Relaxed structures from a DFT study of Zr in place of Hf at the 180° domain wall on (100) in polar orthorhombic (Pca21) HfO2

They can include metastable forms and reference structures, such as a clean host or a free molecule. Learned potentials proposed many of the starting structures, and made any amorphous part.

The defect with the wall at one place (Hf63O128Zr), relaxed in r2SCAN+rVV10:
192
Lattice="5.0433 5.0175 0 -5.0433 5.0175 0 0.0001 -0.3324 41.897" pbc="T T T"
O -1.27 3.901 0.116
O 3.774 3.901 0.116
O -3.832 6.086 0.502
O 1.211 6.086 0.502
Hf -0.206 2.417 1.14
Hf -0.206 7.435 1.14
Hf -2.685 4.732 1.477
Hf 2.358 4.732 1.477
O -1.021 5.822 2.096
O 4.022 5.822 2.095
O 1.082 3.365 2.496
O 1.082 8.383 2.496
O -1.449 3.393 2.726
O -1.449 8.41 2.727
O -3.472 5.743 3.203
O 1.571 5.743 3.203
Hf -0.197 4.744 3.762
Hf -0.197 9.761 3.762
Hf 2.335 2.381 4.094
Hf 2.335 7.398 4.094
O -0.915 1.391 4.657
O -0.915 6.408 4.657
O 1.073 3.744 5.131
O 1.073 8.762 5.131
O -1.447 3.748 5.337
O 3.596 3.748 5.337
O -3.421 6.403 5.841
O 1.622 6.403 5.841
Hf -0.192 2.377 6.383
Hf -0.192 7.394 6.383
Hf -2.71 4.715 6.714
Hf 2.333 4.715 6.714
O -0.892 5.697 7.254
O 4.151 5.697 7.254
O 1.081 3.338 7.76
O 1.081 8.356 7.76
O -1.444 3.338 7.955
O -1.443 8.355 7.955
O -3.418 5.69 8.463
O 1.625 5.689 8.463
Hf -0.184 4.693 9.001
Hf -0.184 9.71 9.001
Hf 2.334 2.36 9.333
Hf 2.334 7.378 9.333
O -0.902 1.355 9.875
O -0.903 6.372 9.874
O 1.074 3.711 10.379
O 1.074 8.729 10.379
O -1.443 3.706 10.586
O 3.6 3.706 10.586
O -3.43 6.363 11.059
O 1.613 6.363 11.059
Hf -0.186 2.323 11.622
Hf -0.186 7.341 11.622
Hf -2.718 4.689 11.953
Hf 2.326 4.689 11.953
O -0.944 5.681 12.52
O 4.099 5.681 12.521
O 1.082 3.314 12.985
O 1.082 8.331 12.985
O -1.437 3.293 13.221
O -1.437 8.31 13.221
O -3.542 5.734 13.62
O 1.501 5.734 13.62
Hf -0.154 4.638 14.242
Hf -0.154 9.656 14.242
Hf 2.331 2.313 14.572
Hf 2.331 7.331 14.572
O -1.314 5.965 15.225
O 3.729 5.965 15.225
O -3.795 3.772 15.597
O 1.249 3.772 15.597
O -1.25 3.503 15.835
O -1.25 8.521 15.835
O 1.312 1.31 16.207
O 1.312 6.328 16.208
Hf -2.333 4.962 16.859
Hf 2.711 4.962 16.859
Hf 0.152 2.637 17.189
Hf 0.152 7.655 17.189
O -1.503 1.542 17.812
O -1.504 6.559 17.811
O -3.608 3.982 18.211
O 1.435 3.982 18.211
O -1.084 3.962 18.445
O 3.959 3.962 18.445
O 0.941 1.595 18.913
O 0.941 6.613 18.913
Hf -2.328 2.587 19.477
Hf 2.716 2.587 19.477
Hf -4.86 4.952 19.809
Hf 0.184 4.953 19.809
O -1.618 5.928 20.371
O 3.424 5.928 20.371
O -3.603 3.569 20.845
O 1.441 3.569 20.846
O -1.076 3.562 21.048
O -1.076 8.579 21.048
O 0.895 0.901 21.56
O 0.896 5.918 21.561
Hf -2.337 4.914 22.096
Hf 2.707 4.914 22.096
Hf 0.181 2.585 22.428
Hf 0.18 7.602 22.43
O -1.634 1.591 22.961
O -1.636 6.608 22.962
O -3.603 3.938 23.477
O 1.441 3.938 23.48
O -1.082 3.942 23.66
O 3.961 3.942 23.659
O 0.878 1.584 24.186
O 0.876 6.601 24.189
Hf -2.336 2.56 24.708
Hf 2.707 2.561 24.71
Hf -4.862 4.902 25.047
Hf 0.185 4.895 25.048
O -1.641 5.88 25.578
O 3.394 5.878 25.573
O -3.597 3.529 26.092
O 1.441 3.515 26.101
O -1.077 3.52 26.273
O -1.081 8.545 26.267
O 0.873 0.847 26.809
O 0.881 5.854 26.808
Hf -2.342 4.875 27.327
Hf 2.706 4.873 27.33
Hf 0.18 2.546 27.667
Zr 0.185 7.558 27.662
O -1.651 1.561 28.184
O -1.661 6.574 28.191
O -3.597 3.91 28.727
O 1.442 3.903 28.721
O -1.081 3.905 28.891
O 3.956 3.909 28.896
O 0.863 1.552 29.427
O 0.877 6.562 29.433
Hf -2.336 2.524 29.946
Hf 2.702 2.523 29.947
Hf -4.86 4.86 30.286
Hf 0.183 4.858 30.286
O -1.649 5.836 30.805
O 3.394 5.836 30.807
O -3.602 3.479 31.338
O 1.441 3.48 31.338
O -1.077 3.482 31.51
O -1.078 8.499 31.509
O 0.879 0.81 32.04
O 0.877 5.825 32.043
Hf -2.34 4.839 32.562
Hf 2.704 4.84 32.562
Hf 0.184 2.507 32.902
Hf 0.184 7.524 32.901
O -1.639 1.516 33.424
O -1.64 6.534 33.423
O -3.598 3.866 33.952
O 1.445 3.866 33.953
O -1.081 3.863 34.132
O 3.962 3.863 34.132
O 0.883 1.508 34.649
O 0.883 6.527 34.649
Hf -2.335 2.487 35.182
Hf 2.709 2.487 35.182
Hf -4.852 4.822 35.514
Hf 0.192 4.822 35.514
O -1.628 5.811 36.051
O 3.415 5.811 36.051
O -3.596 3.449 36.564
O 1.447 3.449 36.564
O -1.073 3.455 36.763
O -1.073 8.472 36.763
O 0.911 0.789 37.241
O 0.912 5.806 37.241
Hf -2.336 4.819 37.802
Hf 2.707 4.819 37.802
Hf 0.197 2.456 38.134
Hf 0.197 7.474 38.135
O -1.573 1.458 38.691
O -1.573 6.476 38.691
O -3.594 3.808 39.171
O 1.449 3.808 39.171
O -1.082 3.835 39.4
O 3.961 3.835 39.4
O 1.02 1.379 39.801
O 1.02 6.397 39.801
Hf -2.358 2.468 40.418
Hf 2.685 2.468 40.418
Hf -4.838 4.783 40.756
Hf 0.206 4.783 40.756
O -1.212 1.114 41.393
O -1.212 6.132 41.393
O 1.27 3.299 41.78
O 1.27 8.316 41.78

The defect with the wall at one place (Hf63O128Zr), relaxed in r2SCAN+rVV10:
192
Lattice="5.0433 5.0175 0 -5.0433 5.0175 0 0.0001 -0.3324 41.897" pbc="T T T"
O -1.276 3.882 0.118
O 3.767 3.882 0.118
O -3.837 6.076 0.489
O 1.206 6.076 0.489
Hf -0.193 2.424 1.142
Hf -0.193 7.441 1.142
Hf -2.677 4.749 1.472
Hf 2.366 4.749 1.472
O -1.021 5.843 2.094
O 4.022 5.843 2.094
O 1.083 3.403 2.494
O 1.084 8.421 2.493
O -1.441 3.424 2.728
O -1.441 8.441 2.728
O -3.465 5.79 3.195
O 1.578 5.79 3.195
Hf -0.197 4.798 3.76
Hf 4.847 4.798 3.76
Hf 2.336 2.433 4.092
Hf 2.336 7.451 4.092
O -0.905 1.458 4.653
O -0.905 6.476 4.652
O 1.079 3.817 5.129
O 1.079 8.835 5.129
O -1.447 3.823 5.33
O 3.596 3.824 5.33
O -3.418 6.485 5.843
O 1.625 6.485 5.843
Hf -0.187 2.471 6.378
Hf -0.187 7.489 6.379
Hf -2.703 4.801 6.712
Hf 2.34 4.801 6.713
O -0.885 5.792 7.241
O 4.156 5.793 7.243
O 1.079 3.446 7.764
O 1.08 8.464 7.762
O -1.44 3.443 7.942
O -1.441 8.46 7.943
O -3.399 5.803 8.467
O 1.645 5.801 8.47
Hf -0.185 4.823 8.992
Hf 4.859 4.825 8.992
Hf 2.335 2.486 9.331
Hf 2.341 7.503 9.332
O -0.879 6.525 9.848
O -0.864 1.516 9.852
O -3.957 3.87 10.38
O 1.08 3.867 10.387
O -1.443 3.867 10.557
O 3.596 3.874 10.551
O -3.393 6.541 11.095
O 1.66 6.536 11.088
Hf -0.182 2.509 11.611
Zr -0.187 7.521 11.617
Hf -2.707 4.836 11.95
Hf 2.34 4.838 11.953
O -0.874 0.808 12.47
O -0.881 5.815 12.47
O 1.074 3.482 13.008
O 1.079 8.507 13.014
O -1.444 3.476 13.176
O 3.594 3.49 13.186
O -3.393 5.838 13.71
O 1.642 5.841 13.705
Hf -0.188 4.857 14.231
Hf 4.858 4.865 14.232
Hf 2.334 2.524 14.572
Hf 2.334 7.542 14.57
O -0.874 1.551 15.09
O -0.873 6.568 15.086
O -3.965 3.905 15.625
O 1.078 3.905 15.624
O -1.447 3.904 15.793
O 3.598 3.904 15.795
O 1.642 1.558 16.329
O 1.643 6.575 16.328
Hf -0.185 2.547 16.848
Hf -0.184 7.564 16.846
Hf -2.707 4.876 17.187
Hf 2.337 4.876 17.187
O -0.88 0.848 17.706
O -0.88 5.865 17.705
O 1.075 3.518 18.24
O 1.074 8.535 18.241
O -1.444 3.519 18.412
O 3.6 3.52 18.413
O -3.398 5.873 18.941
O 1.645 5.873 18.941
Hf -0.187 4.899 19.464
Hf 4.856 4.899 19.464
Hf -2.71 2.56 19.803
Hf 2.333 2.56 19.803
O -0.88 1.583 20.327
O -0.88 6.6 20.326
O -3.965 3.941 20.852
O 1.078 3.941 20.852
O -1.445 3.938 21.032
O 3.598 3.938 21.033
O 1.632 1.591 21.552
O 1.632 6.609 21.552
Hf -0.184 2.584 22.083
Hf -0.184 7.602 22.084
Hf -2.711 4.914 22.417
Hf 2.332 4.913 22.417
O -0.9 0.9 22.953
O -0.9 5.918 22.953
O 1.072 3.561 23.465
O 1.072 8.579 23.465
O -1.445 3.568 23.667
O 3.598 3.568 23.667
O -3.429 5.927 24.143
O 1.614 5.927 24.142
Hf -0.188 4.952 24.704
Hf 4.855 4.952 24.704
Hf -2.721 2.587 25.036
Hf 2.322 2.587 25.036
O -0.946 1.594 25.601
O -0.946 6.612 25.601
O -3.965 3.962 26.068
O 1.079 3.961 26.068
O -1.44 3.981 26.303
O 3.603 3.981 26.303
O 1.498 1.542 26.702
O 1.498 6.559 26.702
Hf -0.157 2.636 27.325
Hf -0.157 7.654 27.325
Hf -2.716 4.961 27.654
Hf 2.327 4.961 27.654
O -1.318 1.309 28.307
O -1.318 6.327 28.307
O 1.244 3.503 28.678
O 1.244 8.521 28.678
O -1.256 3.771 28.918
O 3.788 3.771 28.918
O -3.735 5.965 29.288
O 1.308 5.965 29.288
Hf -2.339 2.313 29.942
Hf -2.339 7.331 29.942
Hf -4.897 4.639 30.271
Hf 0.147 4.639 30.271
O -1.507 5.736 30.895
O 3.537 5.736 30.895
O 1.429 3.293 31.291
O 1.428 8.311 31.291
O -1.091 3.317 31.532
O -1.091 8.334 31.532
O -4.103 5.682 31.99
O 0.94 5.683 31.99
Hf -2.334 4.69 32.561
Hf 2.709 4.69 32.561
Hf 0.178 2.321 32.89
Hf 0.178 7.338 32.89
O -1.616 6.359 33.459
O 3.427 6.359 33.459
O -3.61 3.705 33.923
O 1.433 3.705 33.923
O -1.085 3.709 34.141
O 3.958 3.709 34.141
O 0.903 1.351 34.631
O 0.903 6.368 34.631
Hf -2.344 2.361 35.184
Hf -2.344 7.379 35.184
Hf -4.865 4.692 35.51
Hf 0.178 4.692 35.51
O -1.618 5.702 36.062
O 3.425 5.702 36.062
O -3.606 3.344 36.553
O 1.437 3.344 36.553
O -1.088 3.348 36.77
O -1.088 8.365 36.77
O 0.906 0.694 37.234
O 0.906 5.712 37.234
Hf -2.342 4.732 37.804
Hf 2.701 4.732 37.804
Hf 0.188 2.363 38.133
Hf 0.189 7.381 38.133
O -1.581 1.371 38.703
O -1.581 6.388 38.703
O -3.611 3.737 39.162
O 1.432 3.737 39.162
O -1.092 3.76 39.403
O 3.951 3.76 39.403
O 1.017 1.316 39.798
O 1.017 6.334 39.798
Hf -2.374 2.414 40.423
Hf 2.67 2.414 40.423
Hf -4.859 4.74 40.752
Hf 0.185 4.74 40.752
O -1.212 1.089 41.405
O -1.211 6.106 41.405
O 1.268 3.282 41.776
O 1.268 8.299 41.775

The defect with the wall at one place (Hf63O128Zr), relaxed in r2SCAN+rVV10:
192
Lattice="5.0433 5.0175 0 -5.0433 5.0175 0 0.0001 -0.3324 41.897" pbc="T T T"
O -1.27 3.9 0.117
O 3.773 3.9 0.117
O -3.832 6.085 0.503
O 1.211 6.085 0.503
Hf -0.206 2.416 1.14
Hf -0.206 7.434 1.14
Hf -2.686 4.731 1.478
Hf 2.357 4.731 1.478
O -1.022 5.821 2.096
O 4.022 5.821 2.096
O 1.081 3.364 2.496
O 1.081 8.382 2.496
O -1.45 3.391 2.726
O -1.45 8.409 2.726
O -3.472 5.742 3.203
O 1.571 5.741 3.203
Hf -0.197 4.743 3.762
Hf -0.197 9.76 3.762
Hf 2.335 2.379 4.093
Hf 2.335 7.397 4.093
O -0.915 1.39 4.657
O -0.915 6.407 4.657
O 1.072 3.743 5.131
O 1.072 8.76 5.131
O -1.447 3.747 5.337
O 3.596 3.747 5.337
O -3.421 6.402 5.841
O 1.622 6.402 5.841
Hf -0.192 2.375 6.383
Hf -0.192 7.393 6.383
Hf -2.71 4.713 6.713
Hf 2.333 4.713 6.713
O -0.893 5.695 7.253
O 4.15 5.695 7.253
O 1.081 3.337 7.759
O 1.081 8.354 7.759
O -1.444 3.336 7.954
O -1.444 8.354 7.954
O -3.419 5.689 8.462
O 1.625 5.688 8.462
Hf -0.185 4.691 9
Hf -0.184 9.709 9
Hf 2.334 2.359 9.332
Hf 2.334 7.376 9.332
O -0.903 1.354 9.873
O -0.903 6.371 9.873
O 1.074 3.71 10.378
O 1.074 8.728 10.378
O -1.443 3.705 10.585
O 3.6 3.705 10.585
O -3.431 6.361 11.057
O 1.613 6.361 11.057
Hf -0.187 2.321 11.621
Hf -0.187 7.339 11.621
Hf -2.718 4.687 11.952
Hf 2.325 4.687 11.952
O -0.945 5.679 12.519
O 4.098 5.679 12.519
O 1.082 3.313 12.983
O 1.082 8.33 12.983
O -1.438 3.292 13.219
O -1.437 8.309 13.219
O -3.543 5.733 13.618
O 1.5 5.733 13.619
Hf -0.155 4.636 14.24
Hf -0.154 9.654 14.241
Hf 2.331 2.312 14.571
Hf 2.33 7.329 14.571
O -1.315 5.964 15.223
O 3.729 5.963 15.223
O -3.795 3.77 15.594
O 1.249 3.771 15.595
O -1.251 3.502 15.833
O -1.25 8.519 15.833
O 1.311 1.309 16.205
O 1.313 6.327 16.207
Hf -2.334 4.961 16.857
Hf 2.711 4.96 16.857
Hf 0.152 2.637 17.187
Hf 0.151 7.653 17.188
O -1.501 1.54 17.81
O -1.504 6.557 17.811
O -3.61 3.981 18.207
O 1.435 3.982 18.21
O -1.085 3.962 18.444
O 3.958 3.961 18.443
O 0.942 1.596 18.912
O 0.94 6.612 18.915
Hf -2.327 2.586 19.475
Hf 2.716 2.587 19.477
Hf 0.184 4.947 19.808
Hf -4.863 4.956 19.807
O -1.611 5.934 20.377
O 3.422 5.931 20.372
O -3.598 3.577 20.837
O 1.44 3.562 20.847
O -1.076 3.562 21.048
O -1.081 8.588 21.043
O 0.89 0.898 21.563
O 0.899 5.905 21.562
Hf -2.34 4.912 22.097
Hf 2.708 4.91 22.101
Hf 0.177 2.583 22.433
Zr 0.181 7.595 22.427
O -1.644 1.593 22.963
O -1.655 6.607 22.969
O -3.602 3.943 23.49
O 1.438 3.937 23.483
O -1.085 3.942 23.663
O 3.953 3.945 23.67
O 0.864 1.586 24.194
O 0.878 6.596 24.199
Hf -2.338 2.559 24.717
Hf 2.7 2.559 24.717
Hf -4.864 4.898 25.055
Hf 0.18 4.896 25.056
O -1.652 5.872 25.578
O 3.392 5.873 25.58
O -3.606 3.517 26.107
O 1.436 3.518 26.107
O -1.081 3.516 26.278
O -1.082 8.534 26.279
O 0.874 0.846 26.813
O 0.872 5.862 26.816
Hf -2.343 4.875 27.332
Hf 2.7 4.875 27.333
Hf 0.179 2.544 27.672
Hf 0.179 7.562 27.671
O -1.648 1.556 28.191
O -1.649 6.574 28.19
O -3.602 3.902 28.726
O 1.442 3.902 28.726
O -1.083 3.903 28.895
O 3.96 3.903 28.895
O 0.869 1.548 29.428
O 0.869 6.566 29.429
Hf -2.339 2.522 29.948
Hf 2.704 2.522 29.948
Hf -4.86 4.859 30.287
Hf 0.183 4.859 30.287
O -1.651 5.834 30.807
O 3.392 5.834 30.807
O -3.603 3.479 31.34
O 1.44 3.479 31.34
O -1.079 3.48 31.511
O -1.079 8.498 31.511
O 0.878 0.809 32.043
O 0.877 5.826 32.043
Hf -2.34 4.838 32.564
Hf 2.703 4.838 32.564
Hf 0.183 2.506 32.903
Hf 0.183 7.524 32.903
O -1.64 1.515 33.425
O -1.64 6.532 33.425
O -3.599 3.865 33.955
O 1.444 3.865 33.955
O -1.082 3.862 34.133
O 3.962 3.862 34.133
O 0.882 1.508 34.651
O 0.883 6.526 34.651
Hf -2.336 2.486 35.184
Hf 2.708 2.486 35.184
Hf -4.852 4.821 35.516
Hf 0.191 4.821 35.516
O -1.629 5.811 36.053
O 3.415 5.811 36.053
O -3.597 3.448 36.565
O 1.446 3.448 36.566
O -1.073 3.454 36.764
O -1.073 8.472 36.764
O 0.911 0.788 37.243
O 0.911 5.805 37.243
Hf -2.337 4.818 37.803
Hf 2.707 4.818 37.803
Hf 0.196 2.455 38.136
Hf 0.196 7.473 38.136
O -1.574 1.457 38.693
O -1.574 6.475 38.693
O -3.594 3.807 39.173
O 1.449 3.807 39.173
O -1.082 3.834 39.401
O 3.961 3.834 39.401
O 1.02 1.378 39.802
O 1.02 6.396 39.803
Hf -2.358 2.467 40.419
Hf 2.685 2.467 40.419
Hf -4.838 4.782 40.757
Hf 0.205 4.782 40.757
O -1.213 1.113 41.394
O -1.213 6.131 41.394
O 1.269 3.297 41.781
O 1.269 8.315 41.781

The defect with the wall at one place (Hf63O128Zr), relaxed in r2SCAN+rVV10:
192
Lattice="5.0433 5.0175 0 -5.0433 5.0175 0 0.0001 -0.3324 41.897" pbc="T T T"
O -1.274 3.896 0.119
O 3.77 3.896 0.119
O -3.836 6.089 0.491
O 1.207 6.089 0.491
Hf -0.191 2.438 1.143
Hf -0.191 7.456 1.143
Hf -2.675 4.763 1.473
Hf 2.368 4.763 1.473
O -1.019 5.858 2.095
O 4.024 5.858 2.095
O 1.085 3.417 2.495
O 1.085 8.435 2.495
O -1.439 3.438 2.729
O -1.439 8.455 2.729
O -3.464 5.805 3.196
O 1.579 5.805 3.196
Hf -0.195 4.813 3.761
Hf 4.849 4.813 3.761
Hf 2.338 2.447 4.093
Hf 2.338 7.465 4.093
O -0.904 1.472 4.655
O -0.904 6.489 4.655
O 1.081 3.831 5.13
O 1.081 8.849 5.13
O -1.445 3.837 5.333
O 3.598 3.837 5.333
O -3.418 6.498 5.843
O 1.625 6.498 5.843
Hf -0.184 2.486 6.381
Hf -0.184 7.503 6.381
Hf -2.702 4.815 6.713
Hf 2.342 4.815 6.713
O -0.888 5.811 7.247
O 4.155 5.811 7.247
O 1.082 3.462 7.763
O 1.082 8.479 7.763
O -1.438 3.461 7.949
O -1.438 8.478 7.949
O -3.402 5.819 8.467
O 1.642 5.819 8.467
Hf -0.183 4.841 8.996
Hf 4.86 4.841 8.996
Hf 2.338 2.499 9.333
Hf 2.338 7.516 9.333
O -0.88 1.521 9.862
O -0.88 6.539 9.862
O -3.959 3.879 10.38
O 1.084 3.879 10.38
O -1.44 3.878 10.567
O 3.603 3.878 10.567
O -3.409 6.547 11.082
O 1.634 6.546 11.082
Hf -0.18 2.525 11.615
Hf -0.18 7.542 11.615
Hf -2.706 4.854 11.948
Hf 2.338 4.854 11.948
O -0.896 0.842 12.486
O -0.896 5.859 12.486
O 1.077 3.503 12.996
O 1.077 8.52 12.995
O -1.44 3.509 13.2
O 3.603 3.509 13.2
O -3.425 5.869 13.674
O 1.618 5.868 13.674
Hf -0.183 4.893 14.236
Hf 4.86 4.893 14.236
Hf 2.328 2.527 14.568
Hf 2.328 7.545 14.568
O -0.941 1.536 15.133
O -0.941 6.553 15.133
O -3.959 3.902 15.599
O 1.084 3.902 15.6
O -1.435 3.923 15.834
O 3.608 3.923 15.834
O 1.503 1.482 16.235
O 1.505 6.5 16.235
Hf -0.152 2.578 16.855
Hf -0.152 7.595 16.856
Hf -2.71 4.902 17.186
Hf 2.333 4.902 17.187
O -1.309 1.249 17.84
O -1.311 6.268 17.839
O 1.249 3.443 18.211
O 1.249 8.462 18.208
O -1.25 3.713 18.449
O 3.793 3.713 18.447
O -3.725 5.904 18.824
O 1.314 5.904 18.823
Hf -2.331 2.254 19.472
Hf -2.33 7.272 19.474
Hf 0.154 4.573 19.803
Hf 0.15 9.601 19.802
O -1.492 5.682 20.435
O 3.54 5.679 20.429
O 1.434 3.226 20.826
O 1.44 8.259 20.817
O -1.084 3.256 21.061
O -1.088 8.281 21.055
O -4.106 5.618 21.531
O 0.948 5.608 21.527
Hf -2.332 4.626 22.093
Hf 2.718 4.625 22.098
Hf 0.18 2.262 22.427
Zr 0.182 7.271 22.419
O -1.639 6.304 22.994
O 3.417 6.307 22.988
O 1.436 3.646 23.464
O -3.604 3.651 23.47
O -1.08 3.654 23.665
O -1.086 8.675 23.672
O 0.882 1.3 24.183
O 0.895 6.31 24.187
Hf -2.34 2.302 24.718
Hf -2.345 7.319 24.718
Hf 0.174 4.628 25.052
Hf 0.174 9.647 25.051
O -1.641 5.623 25.582
O 3.402 5.625 25.584
O 1.435 3.276 26.102
O 1.436 8.292 26.102
O -1.088 3.273 26.282
O -1.088 8.291 26.283
O -4.172 5.631 26.807
O 0.869 5.629 26.81
Hf -2.343 4.655 27.332
Hf 2.7 4.655 27.332
Hf 0.178 2.314 27.671
Hf 0.178 7.332 27.67
O -1.654 6.358 28.194
O 3.39 6.358 28.194
O -3.609 3.695 28.721
O 1.434 3.694 28.722
O -1.084 3.696 28.895
O -1.084 8.713 28.895
O 0.871 1.348 29.427
O 0.871 6.366 29.428
Hf -2.346 2.338 29.948
Hf -2.346 7.356 29.948
Hf -4.868 4.668 30.286
Hf 0.176 4.668 30.286
O -1.65 5.658 30.807
O 3.393 5.658 30.807
O 1.438 3.311 31.34
O 1.437 8.328 31.34
O -1.087 3.312 31.513
O -1.087 8.329 31.513
O 0.868 0.648 32.041
O 0.868 5.666 32.041
Hf -2.343 4.692 32.564
Hf 2.7 4.692 32.564
Hf 0.18 2.352 32.902
Hf 0.18 7.37 32.902
O -1.65 6.393 33.427
O 3.393 6.393 33.427
O -3.609 3.733 33.952
O 1.435 3.733 33.952
O -1.085 3.73 34.133
O 3.958 3.73 34.133
O 0.881 1.383 34.651
O 0.882 6.401 34.651
Hf -2.346 2.377 35.183
Hf -2.346 7.394 35.183
Hf -4.862 4.706 35.516
Hf 0.181 4.706 35.516
O -1.63 5.71 36.053
O 3.413 5.71 36.053
O -3.602 3.354 36.565
O 1.442 3.354 36.565
O -1.085 3.36 36.767
O -1.085 8.378 36.767
O 0.9 0.702 37.242
O 0.9 5.72 37.242
Hf -2.341 4.745 37.804
Hf 2.702 4.744 37.804
Hf 0.191 2.379 38.136
Hf 0.191 7.397 38.136
O -1.583 1.387 38.701
O -1.583 6.405 38.701
O -3.608 3.754 39.168
O 1.436 3.754 39.168
O -1.089 3.774 39.402
O 3.955 3.774 39.402
O 1.016 1.334 39.802
O 1.016 6.352 39.802
Hf -2.372 2.429 40.423
Hf 2.672 2.429 40.423
Hf -4.856 4.753 40.754
Hf 0.188 4.753 40.754
O -1.21 1.102 41.406
O -1.21 6.12 41.406
O 1.271 3.295 41.779
O 1.271 8.313 41.779

The defect with the wall at one place (Hf63O128Zr), relaxed in r2SCAN+rVV10:
192
Lattice="5.0433 5.0175 0 -5.0433 5.0175 0 0.0001 -0.3324 41.897" pbc="T T T"
O -1.271 3.898 0.116
O 3.772 3.898 0.116
O -3.833 6.083 0.503
O 1.21 6.082 0.503
Hf -0.207 2.414 1.14
Hf -0.207 7.432 1.14
Hf -2.687 4.729 1.478
Hf 2.356 4.729 1.478
O -1.022 5.818 2.095
O 4.022 5.818 2.095
O 1.08 3.362 2.497
O 1.08 8.38 2.497
O -1.451 3.389 2.725
O -1.451 8.407 2.725
O -3.472 5.739 3.204
O 1.572 5.739 3.204
Hf -0.198 4.741 3.761
Hf -0.198 9.759 3.761
Hf 2.334 2.379 4.094
Hf 2.334 7.396 4.094
O -0.913 1.391 4.655
O -0.913 6.409 4.655
O 1.071 3.743 5.133
O 1.071 8.76 5.133
O -1.449 3.748 5.333
O 3.594 3.748 5.333
O -3.418 6.403 5.844
O 1.626 6.404 5.844
Hf -0.193 2.376 6.381
Hf -0.193 7.393 6.381
Hf -2.71 4.711 6.713
Hf 2.333 4.711 6.713
O -0.886 5.69 7.247
O 4.157 5.69 7.247
O 1.079 3.335 7.763
O 1.079 8.353 7.763
O -1.447 3.333 7.945
O -1.447 8.35 7.945
O -3.408 5.683 8.471
O 1.636 5.683 8.471
Hf -0.185 4.692 8.995
Hf -0.185 9.709 8.995
Hf 2.337 2.359 9.333
Hf 2.337 7.377 9.333
O -0.883 1.369 9.857
O -0.883 6.387 9.857
O 1.076 3.717 10.385
O 1.076 8.734 10.384
O -1.442 3.716 10.562
O 3.601 3.716 10.562
O -3.4 6.379 11.087
O 1.643 6.379 11.087
Hf -0.186 2.338 11.611
Hf -0.186 7.355 11.611
Hf -2.708 4.677 11.95
Hf 2.335 4.677 11.949
O -0.879 5.654 12.476
O 4.163 5.655 12.476
O 1.081 3.296 12.999
O 1.081 8.314 12.998
O -1.443 3.299 13.181
O -1.443 8.316 13.181
O -3.409 5.647 13.699
O 1.634 5.646 13.699
Hf -0.182 4.653 14.231
Hf -0.181 9.67 14.231
Hf 2.336 2.323 14.564
Hf 2.336 7.34 14.564
O -0.896 1.32 15.101
O -0.897 6.336 15.102
O 1.076 3.675 15.612
O 1.076 8.693 15.611
O -1.441 3.67 15.814
O 3.602 3.67 15.814
O -3.425 6.328 16.291
O 1.618 6.327 16.291
Hf -0.184 2.287 16.851
Hf -0.184 7.304 16.852
Hf 2.327 4.65 17.184
Hf -2.715 4.651 17.183
O 4.102 5.644 17.75
O -0.94 5.643 17.752
O 1.084 3.276 18.216
O 1.085 8.294 18.212
O -1.434 3.257 18.449
O -1.435 8.272 18.448
O -3.535 5.694 18.852
O 1.507 5.693 18.852
Hf -0.152 4.602 19.474
Hf -0.153 9.619 19.47
Hf 2.332 2.276 19.804
Hf 2.339 7.292 19.799
O -1.301 5.937 20.468
O 3.741 5.934 20.458
O -3.791 3.732 20.818
O 1.245 3.731 20.827
O -1.252 3.468 21.064
O -1.26 8.493 21.056
O 1.315 1.271 21.439
O 1.326 6.284 21.431
Hf -2.342 4.915 22.091
Hf 2.71 4.919 22.095
Hf 0.147 2.594 22.42
Zr 0.141 7.596 22.411
O -1.507 1.5 23.045
O -1.523 6.514 23.054
O -3.613 3.941 23.447
O 1.429 3.937 23.442
O -1.089 3.919 23.677
O 3.948 3.921 23.683
O 0.93 1.554 24.148
O 0.944 6.56 24.15
Hf -2.332 2.544 24.713
Hf 2.707 2.545 24.715
Hf -4.866 4.909 25.043
Hf 0.177 4.907 25.046
O -1.622 5.885 25.608
O 3.421 5.886 25.608
O -3.609 3.523 26.081
O 1.433 3.525 26.083
O -1.083 3.518 26.284
O -1.083 8.536 26.285
O 0.892 0.858 26.794
O 0.89 5.874 26.797
Hf -2.342 4.871 27.332
Hf 2.701 4.872 27.333
Hf 0.175 2.54 27.666
Hf 0.175 7.558 27.665
O -1.639 1.547 28.199
O -1.64 6.564 28.198
O -3.607 3.895 28.715
O 1.436 3.894 28.716
O -1.087 3.897 28.898
O 3.956 3.897 28.898
O 0.874 1.539 29.421
O 0.874 6.557 29.421
Hf -2.342 2.517 29.947
Hf 2.702 2.517 29.947
Hf -4.863 4.856 30.285
Hf 0.18 4.856 30.285
O -1.649 5.832 30.81
O 3.394 5.832 30.81
O -3.607 3.477 31.336
O 1.437 3.477 31.335
O -1.082 3.477 31.513
O -1.082 8.494 31.513
O 0.878 0.807 32.04
O 0.878 5.824 32.04
Hf -2.343 4.835 32.563
Hf 2.701 4.835 32.563
Hf 0.18 2.502 32.901
Hf 0.18 7.52 32.902
O -1.641 1.51 33.426
O -1.641 6.528 33.426
O -3.602 3.861 33.953
O 1.442 3.861 33.953
O -1.084 3.858 34.134
O 3.959 3.858 34.134
O 0.882 6.521 34.65
O 0.881 1.504 34.65
Hf -2.338 2.482 35.183
Hf 2.705 2.482 35.183
Hf -4.855 4.818 35.515
Hf 0.189 4.818 35.515
O -1.63 5.808 36.053
O 3.413 5.808 36.053
O -3.599 3.446 36.565
O 1.445 3.446 36.565
O -1.075 3.451 36.765
O -1.075 8.469 36.765
O 0.909 0.785 37.242
O 0.909 5.803 37.242
Hf -2.338 4.815 37.803
Hf 2.705 4.815 37.803
Hf 0.194 2.452 38.136
Hf 0.194 7.47 38.136
O -1.575 1.454 38.693
O -1.575 6.471 38.693
O -3.596 3.805 39.172
O 1.447 3.805 39.173
O -1.084 3.831 39.401
O 3.959 3.831 39.401
O 1.018 1.376 39.802
O 1.018 6.393 39.802
Hf -2.36 2.464 40.419
Hf 2.683 2.464 40.419
Hf -4.84 4.779 40.757
Hf 0.203 4.779 40.757
O -1.214 1.111 41.394
O -1.214 6.128 41.394
O 1.268 3.295 41.781
O 1.268 8.313 41.781
